Relaxed structures from a DFT study of a single Cu adatom at a B step (with a triangular microfacet) of Cu(111)

They can include metastable forms and reference structures, such as a clean host or a free molecule. Learned potentials proposed many of the starting structures, and made any amorphous part.

A clean slab (Cu96), relaxed in r2SCAN+rVV10 with the first 48 atoms held:
96
Lattice="10.0709 0 0 0 11.8092 0 0 0 24.2" pbc="T T F"
Cu 0 4.294 2
Cu 2.518 4.294 2
Cu 5.035 4.294 2
Cu 7.553 4.294 2
Cu 1.259 6.441 2.38
Cu 3.777 6.441 2.38
Cu 6.294 6.441 2.38
Cu 8.812 6.441 2.38
Cu 0 8.588 2.759
Cu 2.518 8.588 2.759
Cu 5.035 8.588 2.759
Cu 7.553 8.588 2.759
Cu 1.259 10.736 3.139
Cu 3.777 10.736 3.139
Cu 6.294 10.736 3.139
Cu 8.812 10.736 3.139
Cu 0 1.074 3.518
Cu 2.518 1.074 3.518
Cu 5.035 1.074 3.518
Cu 7.553 1.074 3.518
Cu 1.259 3.221 3.898
Cu 3.777 3.221 3.898
Cu 6.294 3.221 3.898
Cu 8.812 3.221 3.898
Cu 0 5.368 4.277
Cu 2.518 5.368 4.277
Cu 5.035 5.368 4.277
Cu 7.553 5.368 4.277
Cu 1.259 7.515 4.657
Cu 3.777 7.515 4.657
Cu 6.294 7.515 4.657
Cu 8.812 7.515 4.657
Cu 0 9.662 5.037
Cu 2.518 9.662 5.037
Cu 5.035 9.662 5.037
Cu 7.553 9.662 5.037
Cu 1.259 0 5.416
Cu 3.777 0 5.416
Cu 6.294 0 5.416
Cu 8.812 0 5.416
Cu 0 2.147 5.796
Cu 2.518 2.147 5.796
Cu 5.035 2.147 5.796
Cu 7.553 2.147 5.796
Cu 1.259 4.294 6.175
Cu 3.777 4.294 6.175
Cu 6.294 4.294 6.175
Cu 8.812 4.294 6.175
Cu 0 6.449 6.54
Cu 2.518 6.449 6.54
Cu 5.035 6.449 6.54
Cu 7.553 6.449 6.54
Cu 1.259 8.58 6.93
Cu 3.777 8.58 6.93
Cu 6.294 8.58 6.93
Cu 8.812 8.58 6.93
Cu 0 10.722 7.303
Cu 2.518 10.722 7.303
Cu 5.035 10.722 7.303
Cu 7.553 10.722 7.303
Cu 1.259 1.063 7.672
Cu 3.777 1.063 7.672
Cu 6.294 1.063 7.672
Cu 8.812 1.063 7.672
Cu 0 3.215 8.048
Cu 2.518 3.215 8.048
Cu 5.035 3.215 8.048
Cu 7.553 3.215 8.048
Cu 1.259 5.38 8.407
Cu 3.777 5.38 8.407
Cu 6.294 5.38 8.407
Cu 8.812 5.38 8.407
Cu 0 7.568 8.855
Cu 2.518 7.568 8.855
Cu 5.035 7.568 8.855
Cu 7.553 7.568 8.855
Cu 1.259 9.684 9.208
Cu 3.777 9.684 9.208
Cu 6.294 9.684 9.208
Cu 8.812 9.684 9.208
Cu 0 0.005 9.553
Cu 2.518 0.005 9.553
Cu 5.035 0.005 9.553
Cu 7.553 0.005 9.553
Cu 1.259 2.136 9.919
Cu 3.777 2.136 9.919
Cu 6.294 2.136 9.919
Cu 8.812 2.136 9.919
Cu 0 4.262 10.294
Cu 2.518 4.262 10.294
Cu 5.035 4.262 10.294
Cu 7.553 4.262 10.294
Cu 1.259 6.372 10.598
Cu 3.777 6.372 10.598
Cu 6.294 6.372 10.598
Cu 8.812 6.372 10.598

A clean slab (Cu96), relaxed in PBEsol with the first 48 atoms held:
96
Lattice="10.08 0 0 0 11.8198 0 0 0 24.2218" pbc="T T F"
Cu 0 4.298 2.002
Cu 2.52 4.298 2.002
Cu 5.04 4.298 2.002
Cu 7.56 4.298 2.002
Cu 1.26 6.447 2.382
Cu 3.78 6.447 2.382
Cu 6.3 6.447 2.382
Cu 8.82 6.447 2.382
Cu 0 8.596 2.762
Cu 2.52 8.596 2.762
Cu 5.04 8.596 2.762
Cu 7.56 8.596 2.762
Cu 1.26 10.745 3.142
Cu 3.78 10.745 3.142
Cu 6.3 10.745 3.142
Cu 8.82 10.745 3.142
Cu 0 1.075 3.521
Cu 2.52 1.075 3.521
Cu 5.04 1.075 3.521
Cu 7.56 1.075 3.521
Cu 1.26 3.224 3.901
Cu 3.78 3.224 3.901
Cu 6.3 3.224 3.901
Cu 8.82 3.224 3.901
Cu 0 5.373 4.281
Cu 2.52 5.373 4.281
Cu 5.04 5.373 4.281
Cu 7.56 5.373 4.281
Cu 1.26 7.522 4.661
Cu 3.78 7.522 4.661
Cu 6.3 7.522 4.661
Cu 8.82 7.522 4.661
Cu 0 9.671 5.041
Cu 2.52 9.671 5.041
Cu 5.04 9.671 5.041
Cu 7.56 9.671 5.041
Cu 1.26 0 5.421
Cu 3.78 0 5.421
Cu 6.3 0 5.421
Cu 8.82 0 5.421
Cu 0 2.149 5.801
Cu 2.52 2.149 5.801
Cu 5.04 2.149 5.801
Cu 7.56 2.149 5.801
Cu 1.26 4.298 6.181
Cu 3.78 4.298 6.181
Cu 6.3 4.298 6.181
Cu 8.82 4.298 6.181
Cu 0 6.456 6.546
Cu 2.52 6.456 6.546
Cu 5.04 6.456 6.546
Cu 7.56 6.456 6.546
Cu 1.26 8.588 6.937
Cu 3.78 8.588 6.937
Cu 6.3 8.588 6.937
Cu 8.82 8.588 6.937
Cu 0 10.732 7.309
Cu 2.52 10.732 7.309
Cu 5.04 10.732 7.309
Cu 7.56 10.732 7.309
Cu 1.26 1.065 7.678
Cu 3.78 1.065 7.678
Cu 6.3 1.065 7.678
Cu 8.82 1.065 7.678
Cu 0 3.218 8.055
Cu 2.52 3.218 8.055
Cu 5.04 3.218 8.055
Cu 7.56 3.218 8.055
Cu 1.26 5.384 8.413
Cu 3.78 5.384 8.413
Cu 6.3 5.384 8.413
Cu 8.82 5.384 8.413
Cu 0 7.575 8.864
Cu 2.52 7.575 8.864
Cu 5.04 7.575 8.864
Cu 7.56 7.575 8.864
Cu 1.26 9.694 9.214
Cu 3.78 9.694 9.214
Cu 6.3 9.694 9.214
Cu 8.82 9.694 9.214
Cu 0 0.005 9.559
Cu 2.52 0.005 9.559
Cu 5.04 0.005 9.559
Cu 7.56 0.005 9.559
Cu 1.26 2.137 9.926
Cu 3.78 2.137 9.926
Cu 6.3 2.137 9.926
Cu 8.82 2.137 9.926
Cu 0 4.263 10.3
Cu 2.52 4.263 10.3
Cu 5.04 4.263 10.3
Cu 7.56 4.263 10.3
Cu 1.26 6.372 10.605
Cu 3.78 6.372 10.605
Cu 6.3 6.372 10.605
Cu 8.82 6.372 10.605

A clean slab (Cu96), relaxed in RPBE with the first 48 atoms held:
96
Lattice="10.3891 0 0 0 12.1823 0 0 0 24.9647" pbc="T T F"
Cu 0 4.43 2.063
Cu 2.597 4.43 2.063
Cu 5.195 4.43 2.063
Cu 7.792 4.43 2.063
Cu 1.299 6.645 2.455
Cu 3.896 6.645 2.455
Cu 6.493 6.645 2.455
Cu 9.091 6.645 2.455
Cu 0 8.86 2.846
Cu 2.597 8.86 2.846
Cu 5.195 8.86 2.846
Cu 7.792 8.86 2.846
Cu 1.299 11.075 3.238
Cu 3.896 11.075 3.238
Cu 6.493 11.075 3.238
Cu 9.091 11.075 3.238
Cu 0 1.107 3.629
Cu 2.597 1.107 3.629
Cu 5.195 1.107 3.629
Cu 7.792 1.107 3.629
Cu 1.299 3.322 4.021
Cu 3.896 3.322 4.021
Cu 6.493 3.322 4.021
Cu 9.091 3.322 4.021
Cu 0 5.537 4.413
Cu 2.597 5.537 4.413
Cu 5.195 5.537 4.413
Cu 7.792 5.537 4.413
Cu 1.299 7.752 4.804
Cu 3.896 7.752 4.804
Cu 6.493 7.752 4.804
Cu 9.091 7.752 4.804
Cu 0 9.967 5.196
Cu 2.597 9.967 5.196
Cu 5.195 9.967 5.196
Cu 7.792 9.967 5.196
Cu 1.299 0 5.587
Cu 3.896 0 5.587
Cu 6.493 0 5.587
Cu 9.091 0 5.587
Cu 0 2.215 5.979
Cu 2.597 2.215 5.979
Cu 5.195 2.215 5.979
Cu 7.792 2.215 5.979
Cu 1.299 4.43 6.37
Cu 3.896 4.43 6.37
Cu 6.493 4.43 6.37
Cu 9.091 4.43 6.37
Cu 0 6.652 6.743
Cu 2.597 6.652 6.743
Cu 5.195 6.652 6.743
Cu 7.792 6.652 6.743
Cu 1.299 8.848 7.146
Cu 3.896 8.848 7.146
Cu 6.493 8.848 7.146
Cu 9.091 8.848 7.146
Cu 0 11.062 7.524
Cu 2.597 11.062 7.524
Cu 5.195 11.062 7.524
Cu 7.792 11.062 7.524
Cu 1.299 1.099 7.908
Cu 3.896 1.099 7.908
Cu 6.493 1.099 7.908
Cu 9.091 1.099 7.908
Cu 0 3.318 8.298
Cu 2.597 3.318 8.298
Cu 5.195 3.318 8.298
Cu 7.792 3.318 8.298
Cu 1.299 5.551 8.668
Cu 3.896 5.551 8.668
Cu 6.493 5.551 8.668
Cu 9.091 5.551 8.668
Cu 0 7.807 9.136
Cu 2.597 7.807 9.136
Cu 5.195 7.807 9.136
Cu 7.792 7.807 9.136
Cu 1.299 9.995 9.482
Cu 3.896 9.995 9.482
Cu 6.493 9.995 9.482
Cu 9.091 9.995 9.482
Cu 0 0.006 9.844
Cu 2.597 0.006 9.844
Cu 5.195 0.006 9.844
Cu 7.792 0.006 9.844
Cu 1.299 2.202 10.225
Cu 3.896 2.202 10.225
Cu 6.493 2.202 10.225
Cu 9.091 2.202 10.225
Cu 0 4.39 10.615
Cu 2.597 4.39 10.615
Cu 5.195 4.39 10.615
Cu 7.792 4.39 10.615
Cu 1.299 6.558 10.931
Cu 3.896 6.558 10.931
Cu 6.493 6.558 10.931
Cu 9.091 6.558 10.931
